Relaxed structures from a DFT study of these cases:
- a 2-atom In cluster on bare TiN(111), ending in Ti
- a single In adatom on bare TiN(111), ending in Ti
- a 3-atom In cluster on bare TiN(111), ending in Ti
- a 4-atom In cluster on bare TiN(111), ending in Ti

They can include metastable forms and reference structures, such as a clean host or a free molecule. Learned potentials proposed many of the starting structures, and made any amorphous part.

A slab (In4N36O12Ti48, net moment 2.4 μB), relaxed in RPBE with the first 48 atoms held:
100
Lattice="10.3475 0 0 -5.1737 8.9612 0 0 0 26.7" pbc="T T F"
O 1.725 0 2
O 6.898 0 2
O -0.862 1.494 2
O 4.311 1.494 2
O 1.725 2.987 2
O 6.898 2.987 2
O -0.862 4.481 2
O 4.311 4.481 2
O -3.449 5.974 2
O 1.725 5.974 2
O -0.862 7.468 2
O 4.311 7.468 2
Ti 3.449 0 2.95
Ti 8.623 0 2.95
Ti 0.862 1.494 2.95
Ti 6.036 1.494 2.95
Ti -1.725 2.987 2.95
Ti 3.449 2.987 2.95
Ti 0.862 4.481 2.95
Ti 6.036 4.481 2.95
Ti -1.725 5.974 2.95
Ti 3.449 5.974 2.95
Ti -4.312 7.468 2.95
Ti 0.862 7.468 2.95
N 0 0 4.17
N 5.174 0 4.17
N 2.587 1.494 4.17
N 7.761 1.494 4.17
N 0 2.987 4.17
N 5.174 2.987 4.17
N -2.587 4.481 4.17
N 2.587 4.481 4.17
N 0 5.974 4.17
N 5.174 5.974 4.17
N -2.587 7.468 4.17
N 2.587 7.468 4.17
Ti 1.725 0 5.389
Ti 6.898 0 5.389
Ti -0.862 1.494 5.389
Ti 4.311 1.494 5.389
Ti 1.725 2.987 5.389
Ti 6.898 2.987 5.389
Ti -0.862 4.481 5.389
Ti 4.311 4.481 5.389
Ti -3.449 5.974 5.389
Ti 1.725 5.974 5.389
Ti -0.862 7.468 5.389
Ti 4.311 7.468 5.389
N 3.451 0.004 6.66
N 0.863 1.492 6.666
N 6.043 1.494 6.66
N -1.721 2.986 6.66
N 3.449 2.985 6.659
N 0.861 4.479 6.659
N 6.036 4.481 6.656
N -1.726 5.979 6.656
N 3.445 5.97 6.66
N 0.862 7.469 6.658
N 6.031 7.469 6.66
N 3.451 8.96 6.661
Ti 0.002 0.004 7.928
Ti 5.175 0.013 7.917
Ti 2.583 1.493 7.926
Ti 7.769 1.496 7.921
Ti 0.007 2.978 7.936
Ti 5.182 2.983 7.918
Ti -2.583 4.481 7.907
Ti 2.581 4.475 7.915
Ti -0.003 5.972 7.909
Ti 5.162 5.979 7.915
Ti -2.592 7.477 7.915
Ti 2.586 7.46 7.922
N 6.901 0.009 9.148
N 4.306 4.48 9.135
N 6.891 5.985 9.125
N -0.868 7.481 9.128
N -0.854 1.503 9.182
N 4.32 1.486 9.178
N 1.709 2.987 9.181
N 6.907 2.976 9.168
N -0.856 4.474 9.163
N 1.728 5.965 9.165
N 4.314 7.457 9.177
N -3.448 8.955 9.187
Ti 0.864 1.488 10.328
Ti 6.047 1.487 10.341
Ti -1.731 3.007 10.313
Ti 3.452 2.994 10.262
Ti 0.854 4.504 10.318
Ti 6.044 4.494 10.254
Ti -1.733 5.987 10.275
Ti 3.453 5.952 10.336
Ti 6.036 7.439 10.325
Ti 0.844 7.472 10.264
Ti -1.706 8.945 10.323
Ti 3.444 8.956 10.28
In 4.744 3.601 12.709
In 2.406 7.776 12.7
In 7.365 5.124 12.778
In -0.38 6.592 12.781

A slab (In4N36O12Ti48, net moment 3.5 μB), relaxed in r2SCAN+rVV10 with the first 48 atoms held:
100
Lattice="10.3475 0 0 -5.1737 8.9612 0 0 0 26.7" pbc="T T F"
O 1.725 0 2
O 6.898 0 2
O -0.862 1.494 2
O 4.311 1.494 2
O 1.725 2.987 2
O 6.898 2.987 2
O -0.862 4.481 2
O 4.311 4.481 2
O -3.449 5.974 2
O 1.725 5.974 2
O -0.862 7.468 2
O 4.311 7.468 2
Ti 3.449 0 2.95
Ti 8.623 0 2.95
Ti 0.862 1.494 2.95
Ti 6.036 1.494 2.95
Ti -1.725 2.987 2.95
Ti 3.449 2.987 2.95
Ti 0.862 4.481 2.95
Ti 6.036 4.481 2.95
Ti -1.725 5.974 2.95
Ti 3.449 5.974 2.95
Ti -4.312 7.468 2.95
Ti 0.862 7.468 2.95
N 0 0 4.17
N 5.174 0 4.17
N 2.587 1.494 4.17
N 7.761 1.494 4.17
N 0 2.987 4.17
N 5.174 2.987 4.17
N -2.587 4.481 4.17
N 2.587 4.481 4.17
N 0 5.974 4.17
N 5.174 5.974 4.17
N -2.587 7.468 4.17
N 2.587 7.468 4.17
Ti 1.725 0 5.389
Ti 6.898 0 5.389
Ti -0.862 1.494 5.389
Ti 4.311 1.494 5.389
Ti 1.725 2.987 5.389
Ti 6.898 2.987 5.389
Ti -0.862 4.481 5.389
Ti 4.311 4.481 5.389
Ti -3.449 5.974 5.389
Ti 1.725 5.974 5.389
Ti -0.862 7.468 5.389
Ti 4.311 7.468 5.389
N 8.625 0.004 6.626
N 0.864 1.497 6.627
N 6.038 1.49 6.627
N -1.722 2.991 6.627
N 3.451 2.984 6.627
N 0.863 4.482 6.624
N 6.032 4.481 6.627
N -1.728 5.974 6.626
N 3.448 5.974 6.624
N 0.863 7.467 6.624
N 6.032 7.468 6.627
N -1.723 8.958 6.627
Ti 0.012 0.009 7.859
Ti 2.589 1.479 7.86
Ti 7.763 1.508 7.859
Ti 0.002 2.991 7.877
Ti 5.185 2.978 7.859
Ti 2.583 4.487 7.857
Ti 7.747 4.475 7.86
Ti 0.008 5.974 7.857
Ti 5.17 5.974 7.877
Ti -2.601 7.473 7.859
Ti 2.583 7.461 7.857
Ti 0.002 8.958 7.877
N 1.725 0 9.101
N 6.888 0 9.07
N -0.843 1.527 9.091
N 4.33 1.461 9.091
N 1.714 2.987 9.071
N 6.898 2.987 9.101
N -0.857 4.472 9.071
N 4.316 4.49 9.071
N 1.725 5.974 9.099
N 6.86 5.974 9.091
N -0.857 7.476 9.071
N 4.316 7.459 9.07
Ti 8.633 0.017 10.103
Ti 3.459 2.97 10.104
Ti -1.744 5.974 10.104
Ti 0.884 1.515 10.24
Ti 6.058 1.472 10.24
Ti -1.717 3.017 10.24
Ti 0.867 4.49 10.25
Ti 6.006 4.472 10.24
Ti 3.439 5.974 10.249
Ti 0.867 7.459 10.25
Ti 6.006 7.476 10.239
Ti -1.717 8.931 10.24
In 2.95 3.855 12.542
In -0.724 5.976 12.542
In 2.952 8.099 12.543
In 1.726 5.977 13.873

A slab (In4N36O12Ti48, net moment 2.5 μB), relaxed in RPBE with the first 48 atoms held:
100
Lattice="10.3475 0 0 -5.1737 8.9612 0 0 0 26.7" pbc="T T F"
O 1.725 0 2
O 6.898 0 2
O -0.862 1.494 2
O 4.311 1.494 2
O 1.725 2.987 2
O 6.898 2.987 2
O -0.862 4.481 2
O 4.311 4.481 2
O -3.449 5.974 2
O 1.725 5.974 2
O -0.862 7.468 2
O 4.311 7.468 2
Ti 3.449 0 2.95
Ti 8.623 0 2.95
Ti 0.862 1.494 2.95
Ti 6.036 1.494 2.95
Ti -1.725 2.987 2.95
Ti 3.449 2.987 2.95
Ti 0.862 4.481 2.95
Ti 6.036 4.481 2.95
Ti -1.725 5.974 2.95
Ti 3.449 5.974 2.95
Ti -4.312 7.468 2.95
Ti 0.862 7.468 2.95
N 0 0 4.17
N 5.174 0 4.17
N 2.587 1.494 4.17
N 7.761 1.494 4.17
N 0 2.987 4.17
N 5.174 2.987 4.17
N -2.587 4.481 4.17
N 2.587 4.481 4.17
N 0 5.974 4.17
N 5.174 5.974 4.17
N -2.587 7.468 4.17
N 2.587 7.468 4.17
Ti 1.725 0 5.389
Ti 6.898 0 5.389
Ti -0.862 1.494 5.389
Ti 4.311 1.494 5.389
Ti 1.725 2.987 5.389
Ti 6.898 2.987 5.389
Ti -0.862 4.481 5.389
Ti 4.311 4.481 5.389
Ti -3.449 5.974 5.389
Ti 1.725 5.974 5.389
Ti -0.862 7.468 5.389
Ti 4.311 7.468 5.389
N 8.625 0.003 6.659
N 0.864 1.497 6.66
N 6.038 1.491 6.66
N -1.723 2.99 6.66
N 3.451 2.984 6.659
N 0.864 4.483 6.658
N 6.032 4.481 6.66
N -1.728 5.974 6.659
N 3.447 5.974 6.658
N 0.864 7.466 6.658
N 6.032 7.468 6.66
N -1.723 8.958 6.66
Ti 0.012 0.011 7.913
Ti 2.59 1.478 7.913
Ti 7.764 1.509 7.913
Ti 0.001 2.99 7.93
Ti 5.185 2.977 7.913
Ti 2.583 4.487 7.915
Ti 7.745 4.476 7.912
Ti 0.008 5.974 7.914
Ti 5.171 5.974 7.93
Ti -2.602 7.473 7.912
Ti 2.583 7.461 7.915
Ti 0.002 8.959 7.93
N 1.714 2.988 9.15
N -0.857 4.472 9.149
N -0.857 7.477 9.15
N 1.724 0 9.187
N 6.888 -0.001 9.15
N -0.845 1.524 9.17
N 4.329 1.464 9.17
N 6.898 2.987 9.187
N 4.317 4.49 9.15
N 1.725 5.974 9.184
N 6.864 5.974 9.169
N 4.317 7.458 9.15
Ti 8.631 0.014 10.206
Ti 3.457 2.973 10.206
Ti -1.741 5.974 10.204
Ti 0.883 1.518 10.326
Ti 6.057 1.47 10.326
Ti -1.715 3.017 10.326
Ti 6.006 4.475 10.327
Ti 0.867 7.459 10.35
Ti 6.006 7.474 10.326
Ti -1.715 8.932 10.326
Ti 0.866 4.489 10.35
Ti 3.44 5.974 10.351
In 2.947 3.829 12.72
In -0.778 5.977 12.73
In 2.942 8.124 12.723
In 1.707 5.975 14.195
